Relaxed surfaces of InSc3Pd4 (Im-3m)

Miller indices refer to the conventional cell with roughly a = 6.6 Å. A slab's termination, or an adsorbate's site, needn't be the most stable one. Unless it was free, the lattice is the bulk crystal's, which may come from another functional.

A (110) slab (2 In, 8 Pd and 6 Sc atoms), relaxed in RPBE with the first 8 atoms held:
16
Lattice="5.7856 0 0 -1.9285 5.4547 0 0 0 21.9859" pbc="T T F"
Sc 0 0 6.207
In 1.929 2.727 6.158
Pd 2.893 0 6.414
Pd -0.964 2.727 6.414
Pd 0.964 1.364 8.562
Sc 3.857 1.364 8.562
Sc 0 4.091 8.562
Pd 2.893 4.091 8.562
In 0 0 10.888
Sc 1.929 2.727 10.903
Pd 2.893 0 10.983
Pd -0.964 2.727 10.983
Pd 1.036 1.465 13.103
Pd 2.821 3.989 13.103
Sc 3.931 1.312 13.279
Sc -0.074 4.143 13.279

A (110) slab (2 In, 8 Pd and 6 Sc atoms), relaxed in RPBE with the first 8 atoms held:
16
Lattice="5.7856 0 0 -1.9285 5.4547 0 0 0 21.9859" pbc="T T F"
Sc 3.925 1.315 6.218
Sc -0.068 4.139 6.218
Pd 1.04 1.47 6.372
Pd 2.818 3.985 6.372
In 0 0 8.562
Pd 2.893 0 8.562
Pd -0.964 2.727 8.562
Sc 1.929 2.727 8.562
Pd 0.91 1.286 10.94
Sc 3.837 1.378 10.923
Sc 0.02 4.077 10.923
Pd 2.947 4.168 10.94
Pd 2.893 0 13.074
Pd -0.964 2.727 13.074
Sc 0 0 13.294
In 1.929 2.727 13.299

A (110) slab with H added as an adsorbate (1 H, 4 In, 16 Pd and 12 Sc atoms), relaxed in RPBE with the first 16 atoms held:
33
Lattice="3.8571 5.4547 0 -7.7141 5.4547 0 0 0 21.9859" pbc="T T F"
Sc 0 0 6.207
In -3.857 2.727 6.158
In 1.929 2.727 6.158
Sc -1.929 5.455 6.207
Pd -0.964 2.727 6.414
Pd -4.821 5.455 6.414
Pd 0.964 5.455 6.414
Pd -2.893 8.182 6.414
Sc -1.929 1.364 8.562
Pd 0.964 1.364 8.562
Sc -5.786 4.091 8.562
Pd -2.893 4.091 8.562
Sc 0 4.091 8.562
Pd 2.893 4.091 8.562
Sc -3.857 6.818 8.562
Pd -0.964 6.818 8.562
In -0.026 0.036 10.921
Sc -3.874 2.739 10.898
Sc 1.914 2.743 10.926
In -1.95 5.467 10.893
Pd -0.986 2.747 10.959
Pd -4.884 5.498 11.001
Pd 0.945 5.469 10.99
Pd -2.899 8.203 10.964
Pd -3.029 4.017 13.082
Pd 2.809 4.003 13.098
Pd -0.899 6.922 13.096
Pd -6.602 6.901 13.214
Sc -1.884 1.34 13.314
Sc -0.123 4.101 13.316
Sc -5.866 4.153 13.277
Sc -3.773 6.772 13.279
H -0.238 2.211 14.301

A (110) slab with H added as an adsorbate (1 H, 4 In, 16 Pd and 12 Sc atoms), relaxed in RPBE with the first 16 atoms held:
33
Lattice="3.8571 5.4547 0 -7.7141 5.4547 0 0 0 21.9859" pbc="T T F"
Sc 0 0 6.207
In -3.857 2.727 6.158
In 1.929 2.727 6.158
Sc -1.929 5.455 6.207
Pd -0.964 2.727 6.414
Pd -4.821 5.455 6.414
Pd 0.964 5.455 6.414
Pd -2.893 8.182 6.414
Sc -1.929 1.364 8.562
Pd 0.964 1.364 8.562
Sc -5.786 4.091 8.562
Pd -2.893 4.091 8.562
Sc 0 4.091 8.562
Pd 2.893 4.091 8.562
Sc -3.857 6.818 8.562
Pd -0.964 6.818 8.562
In -0.015 0.018 10.912
Sc 1.927 2.743 10.903
In -1.913 5.437 10.912
Pd -4.821 5.455 10.922
Sc 0.002 8.167 10.903
Pd -0.964 2.727 11.004
Pd 0.964 5.455 10.991
Pd -2.893 8.182 10.955
Pd -3.092 4.025 13.084
Pd 2.797 4.003 13.103
Pd -6.55 6.884 13.084
Pd -0.868 6.906 13.103
Sc -3.766 6.766 13.244
Sc -2.02 9.599 13.244
Sc -1.825 1.376 13.381
Sc -0.104 4.079 13.381
H -0.964 2.727 14.57

A (110) slab with H added as an adsorbate (1 H, 4 In, 16 Pd and 12 Sc atoms), relaxed in RPBE with the first 16 atoms held:
33
Lattice="3.8571 5.4547 0 -7.7141 5.4547 0 0 0 21.9859" pbc="T T F"
Sc 0 0 6.207
In -3.857 2.727 6.158
In 1.929 2.727 6.158
Sc -1.929 5.455 6.207
Pd -0.964 2.727 6.414
Pd -4.821 5.455 6.414
Pd 0.964 5.455 6.414
Pd -2.893 8.182 6.414
Sc -1.929 1.364 8.562
Pd 0.964 1.364 8.562
Sc -5.786 4.091 8.562
Pd -2.893 4.091 8.562
Sc 0 4.091 8.562
Pd 2.893 4.091 8.562
Sc -3.857 6.818 8.562
Pd -0.964 6.818 8.562
In 0 0 10.872
Sc 1.927 2.725 10.921
In -1.929 5.455 10.901
Sc -0.001 8.181 10.914
Pd -0.963 2.706 11.011
Pd -4.842 5.449 11.011
Pd 0.985 5.454 11.012
Pd -2.9 8.201 11.012
Pd -2.979 3.969 13.111
Pd -0.88 6.938 13.113
Pd 1.044 1.476 13.177
Pd 2.814 3.98 13.175
Sc -0.101 4.161 13.287
Sc -3.757 6.747 13.287
Sc 2.038 6.74 13.318
Sc -2.039 9.623 13.318
H 3.856 5.453 14.006

A (110) slab with O added as an adsorbate (4 In, 1 O, 16 Pd and 12 Sc atoms), relaxed in RPBE with the first 16 atoms held:
33
Lattice="3.8571 5.4547 0 -7.7141 5.4547 0 0 0 21.9859" pbc="T T F"
Sc 0 0 6.207
In -3.857 2.727 6.158
In 1.929 2.727 6.158
Sc -1.929 5.455 6.207
Pd -0.964 2.727 6.414
Pd -4.821 5.455 6.414
Pd 0.964 5.455 6.414
Pd -2.893 8.182 6.414
Sc -1.929 1.364 8.562
Pd 0.964 1.364 8.562
Sc -5.786 4.091 8.562
Pd -2.893 4.091 8.562
Sc 0 4.091 8.562
Pd 2.893 4.091 8.562
Sc -3.857 6.818 8.562
Pd -0.964 6.818 8.562
In -0.033 0.047 10.926
Sc 1.912 2.744 10.917
Pd -0.981 2.755 10.934
Pd -4.877 5.485 10.94
In -1.923 5.451 10.907
Pd -2.896 8.199 10.939
Sc 0 8.161 10.893
Pd 0.961 5.444 10.959
Pd -3.122 4.05 13.054
Pd -0.889 6.926 13.106
Pd -4.888 9.445 13.087
Pd -6.447 6.829 13.175
Sc -3.752 6.766 13.243
Sc -2.004 9.586 13.239
Sc -1.833 1.367 13.435
Sc -0.123 4.052 13.453
O -0.607 2.466 14.418
